Relaxed surfaces of Sc10V4O25 (I-4)

Miller indices refer to the conventional cell with roughly a = 7.8 Å, c = 14.6 Å. A slab's termination, or an adsorbate's site, needn't be the most stable one. Unless it was free, the lattice is the bulk crystal's, which may come from another functional.

A (112) slab (50 O, 20 Sc and 8 V atoms), relaxed in r2SCAN+U with the first 33 atoms held:
78
Lattice="9.0372 0 0 0 10.9264 0 0 0 23.3902" pbc="T T F"
Sc 7.023 1.308 8.408
O 8.771 2.732 8.736
O 5.217 6.905 8.72
Sc 6.407 8.99 8.729
O 4.86 1.432 8.77
Sc 0.5 9.928 8.971
O 1.745 0.84 9.131
Sc 3.146 7.919 9.15
O 2.407 5.986 9.226
O 4.45 9.494 9.311
O 7.483 4.867 9.378
Sc 0.167 6.462 9.411
O 7.68 10.587 9.539
O 4.497 4.022 9.669
O 1.216 8.195 9.86
V 2.895 4.358 10.025
O 6.797 2.395 10.239
V 8.125 3.615 10.288
O 0.656 4.624 10.566
Sc 4.826 1.936 10.812
O 6.385 8.532 10.782
O 2.698 2.732 10.985
O 3.431 0.341 11.118
O 0.925 10.404 11.178
O 8.468 6.97 11.279
V 1.826 1.105 11.433
O 0.088 1.831 11.379
O 3.244 8.195 11.399
Sc 7.942 0 11.535
Sc 4.682 9.619 11.493
O 3.023 5.122 11.655
O 5.741 6.059 11.675
O 5.949 0.339 11.821
O 3.179 9.417 5.263
O 0.688 8.088 5.621
V 2.254 8.532 6.222
O 5.927 7.874 6.429
Sc 8.065 7.31 6.506
O 0.868 3.402 6.574
O 6.779 5.622 6.744
O 4.173 4.912 6.791
O 2.954 1.55 6.898
O 3.16 7.153 6.886
V 5.248 6.438 7.103
O 0.18 0.659 7.201
O 6.45 2.849 7.189
Sc 2.098 5.045 7.183
Sc 8.07 4.048 7.312
O 0.247 5.868 7.412
O 6.02 10.546 7.469
Sc 4.474 3.048 7.645
V 1.34 1.798 7.66
O 2.24 9.43 7.77
Sc 4.073 10.824 7.782
O 8.23 8.192 8.236
O 2.392 3.512 8.485
Sc 1.018 8.385 11.861
O 7.805 3.981 12.086
V 6.65 7.345 12.174
Sc 0.195 5.575 12.626
O 4.886 2.724 12.739
Sc 3.667 6.731 12.784
O 8.151 9.138 12.84
O 1.921 1.442 13.082
Sc 3.048 3.674 13.052
O 1.63 6.978 13.103
O 5.344 8.168 13.065
Sc 8.868 2.604 13.321
Sc 6.165 4.549 13.345
O 7.441 6.254 13.505
O 8.076 0.683 13.583
O 1.136 4.034 13.622
Sc 6.049 1.353 13.753
O 4.273 5.084 13.892
O 7.059 2.977 14.315
V 7.717 10.008 14.367
O 6.108 10.511 14.755
O 8.644 9.706 15.617

A (112) slab (50 O, 20 Sc and 8 V atoms), relaxed in r2SCAN+U with the first 24 atoms held:
78
Lattice="9.0372 0 0 0 10.9264 0 0 0 23.3902" pbc="T T F"
O 3.179 9.417 5.268
O 0.688 8.088 5.626
V 2.254 8.532 6.227
O 5.927 7.874 6.434
Sc 8.065 7.31 6.512
O 0.868 3.402 6.58
O 6.779 5.622 6.75
O 4.173 4.912 6.797
O 2.954 1.55 6.904
O 3.16 7.153 6.891
V 5.248 6.438 7.108
O 0.18 0.659 7.206
O 6.45 2.849 7.194
Sc 2.098 5.045 7.188
Sc 8.07 4.048 7.318
O 0.247 5.868 7.418
O 6.02 10.546 7.475
V 1.34 1.798 7.665
Sc 4.474 3.048 7.65
O 2.24 9.43 7.775
Sc 4.073 10.824 7.787
O 8.23 8.192 8.242
Sc 7.023 1.308 8.413
O 2.392 3.512 8.491
O 8.742 2.67 8.742
O 5.181 6.904 8.714
Sc 6.425 9.01 8.703
O 4.839 1.441 8.886
Sc 0.619 10.065 8.962
O 2.409 5.918 9.141
O 1.738 0.914 9.177
Sc 3.149 7.906 9.245
O 4.458 9.489 9.319
O 7.578 4.856 9.36
Sc 0.167 6.5 9.425
O 7.766 10.578 9.482
O 4.581 4.07 9.637
O 1.2 8.251 9.815
V 2.975 4.364 10.02
V 8.33 3.657 10.31
O 6.914 2.152 10.39
O 0.759 4.561 10.482
O 6.465 8.496 10.801
Sc 4.895 1.88 10.904
O 2.844 2.744 11.041
O 3.442 0.288 11.321
Sc 7.887 0.466 11.319
O 0.239 2.043 11.338
O 8.575 6.957 11.343
O 3.274 8.172 11.311
O 0.863 10.514 11.274
Sc 4.795 9.53 11.434
V 1.913 1.11 11.514
O 3.04 5.19 11.6
O 5.722 6.031 11.714
Sc 0.962 8.456 11.859
O 5.919 0.323 11.98
O 7.866 4.058 12.075
V 6.654 7.33 12.208
O 4.948 2.752 12.811
Sc 0.198 5.711 12.84
Sc 3.671 6.759 12.787
Sc 3.084 3.706 13.031
O 5.333 8.167 13.045
O 8.197 8.991 12.963
O 1.937 1.533 13.148
O 1.664 7.089 13.144
Sc 8.932 2.685 13.334
Sc 6.165 4.52 13.341
O 8.137 0.761 13.427
O 1.192 4.132 13.65
O 7.413 6.271 13.57
Sc 6.133 1.34 13.844
O 4.275 5.117 13.879
O 7.138 3.014 14.336
V 7.946 10.093 14.315
O 6.364 10.547 14.868
O -0.001 9.947 15.463

A (112) slab with H added as an adsorbate (1 H, 50 O, 20 Sc and 8 V atoms, net moment 1 μB), relaxed in r2SCAN+U with the first 24 atoms held:
79
Lattice="9.0372 0 0 0 10.9264 0 0 0 23.3902" pbc="T T F"
O 3.179 9.417 5.268
O 0.688 8.088 5.626
V 2.254 8.532 6.227
O 5.927 7.874 6.434
Sc 8.065 7.31 6.512
O 0.868 3.402 6.58
O 6.779 5.622 6.75
O 4.173 4.912 6.797
O 2.954 1.55 6.904
O 3.16 7.153 6.891
V 5.248 6.438 7.108
O 0.18 0.659 7.206
O 6.45 2.849 7.194
Sc 2.098 5.045 7.188
Sc 8.07 4.048 7.318
O 0.247 5.868 7.418
O 6.02 10.546 7.475
V 1.34 1.798 7.665
Sc 4.474 3.048 7.65
O 2.24 9.43 7.775
Sc 4.073 10.824 7.787
O 8.23 8.192 8.242
Sc 7.023 1.308 8.413
O 2.392 3.512 8.491
O 5.188 6.895 8.717
Sc 6.418 9.018 8.713
O 8.756 2.684 8.756
O 4.845 1.442 8.89
Sc 0.623 10.057 8.959
O 1.732 0.908 9.18
O 2.404 5.904 9.151
Sc 3.159 7.901 9.228
O 4.444 9.482 9.293
O 7.588 4.849 9.377
Sc 0.17 6.519 9.414
O 7.782 10.604 9.462
O 4.588 4.063 9.638
O 1.208 8.249 9.797
V 2.986 4.358 10.034
V 8.32 3.642 10.323
O 6.915 2.166 10.388
O 0.753 4.591 10.567
O 6.483 8.625 10.789
Sc 4.885 1.872 10.905
O 2.85 2.732 11.059
O 3.438 0.279 11.308
Sc 7.876 0.463 11.298
O 0.239 2.021 11.348
O 8.627 6.965 11.345
O 3.255 8.137 11.28
O 0.847 10.475 11.299
V 1.906 1.077 11.519
Sc 4.777 9.517 11.469
O 3.088 5.173 11.617
Sc 1.065 8.409 11.849
O 5.888 6.049 11.931
O 5.922 0.338 11.981
O 7.881 4.017 12.098
V 6.811 7.479 12.185
Sc 0.406 5.579 12.663
O 4.979 2.735 12.828
Sc 3.838 6.782 12.79
O 5.247 8.273 13.033
Sc 3.14 3.699 13.052
O 1.732 7.026 13.122
O 8.147 8.806 13.092
O 1.93 1.459 13.156
O 8.151 0.669 13.42
Sc 8.952 2.619 13.361
Sc 6.189 4.465 13.366
O 1.244 4.044 13.663
Sc 6.139 1.288 13.846
O 7.663 6.076 13.818
O 4.323 5.085 13.922
O 7.165 2.925 14.354
V 7.934 10.04 14.351
H 7.823 6.523 14.656
O 6.378 10.516 14.915
O 9.009 9.895 15.517

A (112) slab with H added as an adsorbate (1 H, 50 O, 20 Sc and 8 V atoms, net moment 1 μB), relaxed in r2SCAN+U with the first 22 atoms held:
79
Lattice="9.0372 0 0 0 10.9264 0 0 0 23.3902" pbc="T T F"
O 8.644 9.706 5.268
O 6.108 10.511 6.13
V 7.717 10.008 6.518
O 7.059 2.977 6.57
O 4.273 5.084 6.993
Sc 6.049 1.353 7.131
O 8.076 0.683 7.302
O 1.136 4.034 7.263
O 7.441 6.254 7.38
Sc 6.165 4.549 7.54
Sc 8.868 2.604 7.563
O 1.921 1.442 7.802
Sc 3.048 3.674 7.833
O 1.63 6.978 7.781
O 5.344 8.168 7.819
O 8.151 9.138 8.044
O 4.886 2.724 8.146
Sc 3.667 6.731 8.101
Sc 0.195 5.575 8.259
V 6.65 7.345 8.711
O 7.805 3.981 8.799
Sc 1.018 8.385 9.024
O 5.945 0.318 8.953
O 5.682 6.059 9.19
O 3.022 5.152 9.285
V 1.914 1.085 9.428
Sc 4.752 9.56 9.375
Sc 7.939 0.198 9.485
O 3.473 0.293 9.519
O 0.154 1.9 9.543
O 3.214 8.171 9.524
O 8.524 6.987 9.584
O 0.924 10.434 9.677
O 2.779 2.727 9.868
Sc 4.879 1.886 9.998
O 6.409 8.514 10.095
O 0.68 4.563 10.343
O 6.877 2.183 10.539
V 8.262 3.571 10.607
V 2.944 4.361 10.884
O 1.154 8.219 11.144
O 4.554 4.063 11.251
O 4.404 9.575 11.418
O 7.511 4.784 11.544
Sc 0.065 6.509 11.521
O 7.782 10.542 11.455
Sc 3.17 7.907 11.611
O 1.956 0.774 11.767
O 2.432 5.893 11.79
Sc 0.691 10.111 11.938
O 4.869 1.418 11.982
O 8.758 2.627 12.141
Sc 6.249 8.805 12.119
Sc 6.963 1.276 12.421
O 2.389 3.458 12.406
O 4.946 7.208 12.476
O 7.945 7.875 12.62
Sc 3.701 0.003 12.79
Sc 4.486 3.047 13.236
O 2.333 9.339 13.18
V 1.352 1.917 13.36
O 0.238 5.762 13.496
O 5.809 10.443 13.52
Sc 7.959 4.064 13.557
O 0.313 0.621 13.674
O 6.434 2.734 13.691
Sc 2.127 5.072 13.732
O 2.983 1.574 14.018
O 4.127 4.756 14.206
O 6.743 5.499 14.244
V 5.08 6.445 14.155
O 0.828 3.281 14.367
O 2.988 6.958 14.39
Sc 7.944 7.143 14.435
H 5.956 10.184 14.439
V 2.145 8.458 14.788
O 5.946 7.747 14.889
O 0.514 8.143 15.223
O 2.939 9.296 15.884

A (112) slab with H added as an adsorbate (1 H, 50 O, 20 Sc and 8 V atoms, net moment 1 μB), relaxed in r2SCAN+U with the first 22 atoms held:
79
Lattice="9.0372 0 0 0 10.9264 0 0 0 23.3902" pbc="T T F"
O 8.644 9.706 5.268
O 6.108 10.511 6.13
V 7.717 10.008 6.518
O 7.059 2.977 6.57
O 4.273 5.084 6.993
Sc 6.049 1.353 7.131
O 8.076 0.683 7.302
O 1.136 4.034 7.263
O 7.441 6.254 7.38
Sc 6.165 4.549 7.54
Sc 8.868 2.604 7.563
O 1.921 1.442 7.802
Sc 3.048 3.674 7.833
O 1.63 6.978 7.781
O 5.344 8.168 7.819
O 8.151 9.138 8.044
O 4.886 2.724 8.146
Sc 3.667 6.731 8.101
Sc 0.195 5.575 8.259
V 6.65 7.345 8.711
O 7.805 3.981 8.799
Sc 1.018 8.385 9.024
O 5.942 0.308 8.95
O 5.677 6.057 9.188
O 3.022 5.173 9.291
V 1.917 1.074 9.432
Sc 4.748 9.552 9.379
Sc 7.944 0.217 9.478
O 3.476 0.297 9.541
O 0.165 1.911 9.536
O 3.198 8.166 9.527
O 8.533 6.98 9.594
O 0.942 10.435 9.648
O 2.789 2.742 9.886
Sc 4.897 1.876 10.004
O 6.416 8.514 10.072
O 0.688 4.552 10.358
O 6.901 2.147 10.53
V 8.255 3.524 10.601
V 2.957 4.375 10.866
O 4.558 4.104 11.243
O 1.149 8.215 11.167
O 4.408 9.518 11.418
O 7.813 10.494 11.41
O 7.528 4.753 11.54
Sc 0.058 6.468 11.519
Sc 3.137 7.915 11.603
O 1.867 0.828 11.764
O 2.414 5.893 11.827
O 4.866 1.437 11.97
Sc 0.726 10.117 11.965
O 8.764 2.592 12.138
Sc 6.342 8.981 12.085
Sc 6.93 1.16 12.512
O 2.465 3.474 12.463
O 4.961 7.181 12.605
O 7.887 7.827 12.638
Sc 3.956 10.855 12.969
V 1.47 2.008 13.227
O 2.4 9.317 13.194
Sc 4.488 2.996 13.269
O 5.906 10.464 13.381
Sc 7.997 3.965 13.515
O 0.195 5.758 13.551
O 0.163 0.454 13.686
O 6.456 2.706 13.726
Sc 2.095 5.059 13.78
O 3.127 1.545 13.996
O 6.649 5.486 14.034
V 5.11 6.348 14.105
O 0.809 3.283 14.345
O 4.127 4.77 14.252
Sc 7.929 7.142 14.43
O 2.931 6.913 14.496
H 0.124 0.126 14.589
V 2.128 8.448 14.79
O 5.804 7.48 15.128
O 0.447 8.228 15.146
O 2.871 9.308 15.902

A (112) slab with H added as an adsorbate (1 H, 50 O, 20 Sc and 8 V atoms, net moment 1 μB), relaxed in r2SCAN+U with the first 22 atoms held:
79
Lattice="9.0372 0 0 0 10.9264 0 0 0 23.3902" pbc="T T F"
O 8.644 9.706 5.268
O 6.108 10.511 6.13
V 7.717 10.008 6.518
O 7.059 2.977 6.57
O 4.273 5.084 6.993
Sc 6.049 1.353 7.131
O 8.076 0.683 7.302
O 1.136 4.034 7.263
O 7.441 6.254 7.38
Sc 6.165 4.549 7.54
Sc 8.868 2.604 7.563
O 1.921 1.442 7.802
Sc 3.048 3.674 7.833
O 1.63 6.978 7.781
O 5.344 8.168 7.819
O 8.151 9.138 8.044
O 4.886 2.724 8.146
Sc 3.667 6.731 8.101
Sc 0.195 5.575 8.259
V 6.65 7.345 8.711
O 7.805 3.981 8.799
Sc 1.018 8.385 9.024
O 5.964 0.339 8.98
O 3.004 5.187 9.235
O 5.699 6.07 9.217
Sc 7.974 0.092 9.426
V 1.93 1.105 9.425
Sc 4.748 9.572 9.376
O 3.477 0.287 9.525
O 0.107 1.856 9.536
O 3.193 8.183 9.52
O 8.554 6.977 9.616
O 0.95 10.413 9.693
O 2.745 2.705 9.826
Sc 4.83 1.939 10.011
O 6.434 8.556 10.067
O 0.719 4.527 10.392
O 6.818 2.284 10.595
V 8.203 3.488 10.613
V 2.808 4.352 10.879
O 1.146 8.25 11.201
O 4.469 3.991 11.27
O 4.391 9.492 11.43
O 7.813 10.536 11.439
Sc 0.125 6.424 11.528
Sc 3.11 7.854 11.548
O 7.575 4.769 11.57
O 1.974 0.812 11.793
O 2.287 5.956 11.931
Sc 0.739 10.174 11.946
O 4.832 1.417 11.986
Sc 6.352 8.991 12.077
O 8.743 2.56 12.154
Sc 6.877 1.188 12.499
O 2.384 3.436 12.548
O 4.907 7.184 12.672
O 7.875 7.828 12.686
Sc 3.942 10.83 12.912
Sc 4.435 3.06 13.144
O 2.39 9.271 13.306
V 1.444 1.832 13.384
O 5.878 10.459 13.384
Sc 8.008 3.924 13.519
O 0.389 0.535 13.698
O 6.401 2.743 13.7
O 0.152 5.746 13.656
Sc 2.014 4.978 13.807
O 6.663 5.487 14.017
O 3.034 1.494 14.076
V 5.144 6.284 14.116
O 4.079 4.83 14.283
O 0.79 3.22 14.4
Sc 7.919 7.133 14.441
O 2.688 6.926 14.655
V 2.078 8.453 14.851
O 5.715 7.409 15.234
O 0.44 8.315 15.206
O 3.022 9.26 16.109
H 3.921 8.918 16.245

A (112) slab with H added as an adsorbate (1 H, 50 O, 20 Sc and 8 V atoms, net moment 1 μB), relaxed in r2SCAN+U with the first 22 atoms held:
79
Lattice="9.0372 0 0 0 10.9264 0 0 0 23.3902" pbc="T T F"
O 8.644 9.706 5.268
O 6.108 10.511 6.13
V 7.717 10.008 6.518
O 7.059 2.977 6.57
O 4.273 5.084 6.993
Sc 6.049 1.353 7.131
O 8.076 0.683 7.302
O 1.136 4.034 7.263
O 7.441 6.254 7.38
Sc 6.165 4.549 7.54
Sc 8.868 2.604 7.563
O 1.921 1.442 7.802
Sc 3.048 3.674 7.833
O 1.63 6.978 7.781
O 5.344 8.168 7.819
O 8.151 9.138 8.044
O 4.886 2.724 8.146
Sc 3.667 6.731 8.101
Sc 0.195 5.575 8.259
V 6.65 7.345 8.711
O 7.805 3.981 8.799
Sc 1.018 8.385 9.024
O 5.941 0.303 8.949
O 5.68 6.061 9.194
O 3.014 5.168 9.281
V 1.918 1.078 9.433
Sc 4.746 9.544 9.377
Sc 7.941 0.215 9.487
O 3.474 0.287 9.53
O 0.156 1.907 9.537
O 3.199 8.165 9.535
O 8.534 6.979 9.597
O 0.939 10.437 9.663
O 2.793 2.742 9.859
Sc 4.887 1.87 9.984
O 6.433 8.527 10.07
O 0.68 4.545 10.349
O 6.879 2.145 10.525
V 8.26 3.531 10.605
V 2.936 4.353 10.865
O 4.549 4.1 11.249
O 1.144 8.226 11.168
O 4.425 9.513 11.421
O 7.834 10.523 11.447
O 7.524 4.759 11.546
Sc 0.064 6.486 11.517
Sc 3.129 7.907 11.633
O 1.909 0.879 11.712
O 2.384 5.899 11.788
Sc 0.773 10.168 11.947
O 4.829 1.44 11.964
O 8.744 2.596 12.138
Sc 6.373 8.991 12.079
O 2.412 3.467 12.408
Sc 6.885 1.195 12.474
O 5.02 7.155 12.54
O 7.909 7.848 12.67
Sc 3.958 10.831 12.929
Sc 4.458 3.035 13.203
O 2.409 9.341 13.165
V 1.418 1.865 13.322
O 5.889 10.479 13.375
Sc 7.982 3.982 13.512
O 0.178 5.749 13.55
O 0.414 0.557 13.691
O 6.415 2.736 13.689
Sc 2.094 5.075 13.727
O 3.036 1.549 14.004
O 6.637 5.516 14.097
V 5.065 6.375 14.068
O 4.118 4.763 14.21
O 0.835 3.258 14.32
O 2.965 6.921 14.325
Sc 7.942 7.137 14.444
V 2.153 8.472 14.805
O 5.713 7.544 15.098
O 0.534 8.083 15.249
H 4.248 8.918 15.842
O 3.341 9.266 15.875

A (112) slab with H added as an adsorbate (1 H, 50 O, 20 Sc and 8 V atoms, net moment 1 μB), relaxed in r2SCAN+U with the first 24 atoms held:
79
Lattice="9.0372 0 0 0 10.9264 0 0 0 23.3902" pbc="T T F"
O 3.179 9.417 5.268
O 0.688 8.088 5.626
V 2.254 8.532 6.227
O 5.927 7.874 6.434
Sc 8.065 7.31 6.512
O 0.868 3.402 6.58
O 6.779 5.622 6.75
O 4.173 4.912 6.797
O 2.954 1.55 6.904
O 3.16 7.153 6.891
V 5.248 6.438 7.108
O 0.18 0.659 7.206
O 6.45 2.849 7.194
Sc 2.098 5.045 7.188
Sc 8.07 4.048 7.318
O 0.247 5.868 7.418
O 6.02 10.546 7.475
V 1.34 1.798 7.665
Sc 4.474 3.048 7.65
O 2.24 9.43 7.775
Sc 4.073 10.824 7.787
O 8.23 8.192 8.242
Sc 7.023 1.308 8.413
O 2.392 3.512 8.491
O 8.743 2.669 8.741
O 5.179 6.903 8.713
Sc 6.427 9.011 8.7
O 4.84 1.442 8.886
Sc 0.618 10.07 8.96
O 2.404 5.918 9.142
O 1.74 0.918 9.174
Sc 3.146 7.907 9.243
O 4.455 9.491 9.315
O 7.574 4.853 9.359
Sc 0.168 6.497 9.424
O 7.767 10.576 9.488
O 4.575 4.069 9.642
O 1.198 8.252 9.811
V 2.968 4.363 10.022
V 8.319 3.65 10.307
O 6.917 2.153 10.393
O 0.752 4.559 10.486
O 6.453 8.494 10.79
Sc 4.898 1.885 10.903
O 2.837 2.749 11.048
O 3.443 0.297 11.321
Sc 7.893 0.436 11.347
O 0.236 2.032 11.345
O 8.568 6.958 11.334
O 3.274 8.177 11.307
O 0.879 10.516 11.267
Sc 4.789 9.539 11.426
V 1.912 1.114 11.521
O 3.032 5.197 11.602
O 5.719 6.041 11.721
Sc 0.943 8.464 11.851
O 5.912 0.326 11.979
O 7.859 4.058 12.073
V 6.656 7.346 12.202
O 4.951 2.773 12.804
Sc 0.201 5.704 12.823
Sc 3.666 6.769 12.78
O 8.177 9.045 12.893
Sc 3.082 3.718 13.032
O 5.336 8.182 13.047
O 1.654 7.1 13.14
O 1.935 1.522 13.163
Sc 8.919 2.68 13.331
Sc 6.165 4.542 13.34
O 8.112 0.764 13.451
O 7.423 6.289 13.566
O 1.188 4.127 13.651
Sc 6.139 1.373 13.836
O 4.269 5.132 13.884
O 7.137 3.047 14.347
V 7.844 10.042 14.331
O 6.305 10.599 14.894
O 0.063 9.799 15.601
H 0.847 10.348 15.7

A (112) slab with H added as an adsorbate (1 H, 50 O, 20 Sc and 8 V atoms, net moment 1 μB), relaxed in r2SCAN+U with the first 22 atoms held:
79
Lattice="9.0372 0 0 0 10.9264 0 0 0 23.3902" pbc="T T F"
O 8.644 9.706 5.268
O 6.108 10.511 6.13
V 7.717 10.008 6.518
O 7.059 2.977 6.57
O 4.273 5.084 6.993
Sc 6.049 1.353 7.131
O 8.076 0.683 7.302
O 1.136 4.034 7.263
O 7.441 6.254 7.38
Sc 6.165 4.549 7.54
Sc 8.868 2.604 7.563
O 1.921 1.442 7.802
Sc 3.048 3.674 7.833
O 1.63 6.978 7.781
O 5.344 8.168 7.819
O 8.151 9.138 8.044
O 4.886 2.724 8.146
Sc 3.667 6.731 8.101
Sc 0.195 5.575 8.259
V 6.65 7.345 8.711
O 7.805 3.981 8.799
Sc 1.018 8.385 9.024
O 5.931 0.3 8.943
O 5.682 6.067 9.205
O 3.074 5.186 9.307
V 1.919 1.063 9.43
Sc 4.762 9.549 9.385
Sc 7.921 0.231 9.508
O 3.201 8.182 9.513
O 3.47 0.285 9.561
O 0.153 1.92 9.559
O 8.516 6.995 9.598
O 0.922 10.438 9.66
O 2.745 2.735 9.849
Sc 4.885 1.89 10
O 6.429 8.537 10.075
O 0.768 4.656 10.313
O 6.873 2.065 10.558
V 8.269 3.45 10.581
V 2.856 4.351 10.856
O 1.164 8.202 11.149
O 4.494 3.987 11.228
Sc 0.1 6.348 11.468
Sc 3.121 7.867 11.549
O 4.439 9.446 11.457
O 7.838 10.493 11.471
O 7.664 4.729 11.648
O 1.865 0.825 11.737
O 2.418 5.899 11.879
O 4.828 1.349 11.962
Sc 0.755 10.101 11.96
Sc 6.428 8.998 12.077
O 8.724 2.449 12.283
O 2.355 3.461 12.42
Sc 6.901 1.191 12.501
O 4.995 7.044 12.643
O 7.937 7.849 12.698
Sc 3.979 10.769 12.986
Sc 4.409 2.949 13.122
O 2.43 9.226 13.194
V 1.353 1.794 13.332
O 5.906 10.426 13.424
Sc 8.016 3.923 13.537
O 0.212 5.745 13.632
O 6.366 2.76 13.674
O 0.457 0.443 13.77
Sc 2.058 4.977 13.78
O 3.04 1.519 13.969
V 5.076 6.246 14.11
O 4.152 4.737 14.162
O 6.646 5.555 14.242
O 0.86 3.237 14.381
Sc 8.064 7.185 14.463
O 3.061 6.861 14.584
V 2.265 8.41 14.812
O 5.833 7.584 15.241
O 0.615 8.166 15.263
H 5.281 8.343 15.487
O 3.164 9.288 15.814

A (112) slab with H added as an adsorbate (1 H, 50 O, 20 Sc and 8 V atoms, net moment 1 μB), relaxed in r2SCAN+U with the first 22 atoms held:
79
Lattice="9.0372 0 0 0 10.9264 0 0 0 23.3902" pbc="T T F"
O 8.644 9.706 5.268
O 6.108 10.511 6.13
V 7.717 10.008 6.518
O 7.059 2.977 6.57
O 4.273 5.084 6.993
Sc 6.049 1.353 7.131
O 8.076 0.683 7.302
O 1.136 4.034 7.263
O 7.441 6.254 7.38
Sc 6.165 4.549 7.54
Sc 8.868 2.604 7.563
O 1.921 1.442 7.802
Sc 3.048 3.674 7.833
O 1.63 6.978 7.781
O 5.344 8.168 7.819
O 8.151 9.138 8.044
O 4.886 2.724 8.146
Sc 3.667 6.731 8.101
Sc 0.195 5.575 8.259
V 6.65 7.345 8.711
O 7.805 3.981 8.799
Sc 1.018 8.385 9.024
O 5.947 0.31 8.952
O 5.677 6.063 9.195
O 3.017 5.169 9.287
V 1.917 1.081 9.433
Sc 4.758 9.557 9.373
Sc 7.949 0.213 9.48
O 3.474 0.289 9.533
O 0.155 1.903 9.537
O 3.207 8.172 9.521
O 8.531 6.988 9.593
O 0.939 10.431 9.665
O 2.787 2.742 9.854
Sc 4.889 1.879 9.992
O 6.427 8.524 10.075
O 0.673 4.567 10.356
O 6.875 2.16 10.542
V 8.253 3.543 10.633
V 2.944 4.352 10.87
O 4.557 4.072 11.241
O 1.165 8.217 11.156
O 4.425 9.507 11.421
O 7.83 10.52 11.441
Sc 0.062 6.481 11.518
O 7.514 4.783 11.566
Sc 3.145 7.896 11.575
O 1.891 0.861 11.715
O 2.431 5.892 11.814
Sc 0.753 10.144 11.944
O 4.836 1.409 11.965
O 8.746 2.622 12.136
Sc 6.381 8.976 12.091
O 2.406 3.444 12.388
Sc 6.899 1.192 12.481
O 4.997 7.185 12.606
O 7.943 7.862 12.65
Sc 3.971 10.811 12.944
Sc 4.466 3.012 13.198
O 2.41 9.303 13.179
V 1.409 1.851 13.312
O 5.897 10.46 13.395
O 0.221 5.762 13.533
Sc 7.946 4.04 13.554
O 0.378 0.561 13.673
O 6.416 2.735 13.68
Sc 2.088 5.007 13.736
O 3.023 1.528 13.997
V 5.024 6.358 14.099
O 4.115 4.719 14.191
O 0.842 3.263 14.312
O 6.71 5.545 14.27
O 2.998 6.892 14.473
Sc 8.004 7.166 14.455
V 2.219 8.44 14.785
O 5.996 7.697 15.155
O 0.582 8.172 15.23
H 5.546 8.508 15.424
O 3.101 9.278 15.829

A (112) slab with H added as an adsorbate (1 H, 50 O, 20 Sc and 8 V atoms, net moment 1 μB), relaxed in r2SCAN+U with the first 22 atoms held:
79
Lattice="9.0372 0 0 0 10.9264 0 0 0 23.3902" pbc="T T F"
O 8.644 9.706 5.268
O 6.108 10.511 6.13
V 7.717 10.008 6.518
O 7.059 2.977 6.57
O 4.273 5.084 6.993
Sc 6.049 1.353 7.131
O 8.076 0.683 7.302
O 1.136 4.034 7.263
O 7.441 6.254 7.38
Sc 6.165 4.549 7.54
Sc 8.868 2.604 7.563
O 1.921 1.442 7.802
Sc 3.048 3.674 7.833
O 1.63 6.978 7.781
O 5.344 8.168 7.819
O 8.151 9.138 8.044
O 4.886 2.724 8.146
Sc 3.667 6.731 8.101
Sc 0.195 5.575 8.259
V 6.65 7.345 8.711
O 7.805 3.981 8.799
Sc 1.018 8.385 9.024
O 5.965 0.346 8.979
O 3.009 5.178 9.236
O 5.699 6.068 9.214
Sc 7.967 0.112 9.429
V 1.925 1.1 9.424
Sc 4.751 9.581 9.384
O 3.48 0.287 9.528
O 0.11 1.863 9.54
O 3.205 8.199 9.526
O 8.538 6.972 9.605
O 0.931 10.418 9.693
O 2.735 2.698 9.836
Sc 4.836 1.941 10.03
O 6.438 8.549 10.074
O 0.709 4.538 10.387
O 6.841 2.286 10.601
V 8.211 3.554 10.601
V 2.83 4.342 10.884
O 1.135 8.243 11.15
O 4.474 3.936 11.258
Sc 0.128 6.457 11.53
O 4.437 9.524 11.453
O 7.758 10.537 11.45
O 7.541 4.806 11.551
Sc 3.107 7.898 11.57
O 2.006 0.754 11.788
O 2.332 5.981 11.889
Sc 0.71 10.153 11.946
O 4.889 1.373 12.007
Sc 6.364 8.934 12.049
O 8.753 2.631 12.167
Sc 6.975 1.29 12.454
O 5 7.147 12.549
O 2.352 3.483 12.569
O 7.925 7.87 12.662
Sc 3.701 10.909 12.806
Sc 4.436 3.05 13.181
O 2.344 9.293 13.189
V 1.361 1.938 13.427
Sc 7.974 4.013 13.541
O 5.868 10.438 13.547
O 0.298 0.608 13.639
O 0.188 5.745 13.594
O 6.419 2.758 13.7
Sc 2.12 5.121 13.784
O 2.979 1.54 14.062
O 6.653 5.525 14.107
V 5.115 6.414 14.091
O 4.156 4.805 14.211
O 0.747 3.221 14.462
O 3.044 6.965 14.534
Sc 7.955 7.158 14.453
H 6.018 10.213 14.473
V 2.159 8.466 14.818
O 5.852 7.624 15.03
O 0.511 8.142 15.228
O 2.905 9.376 15.889
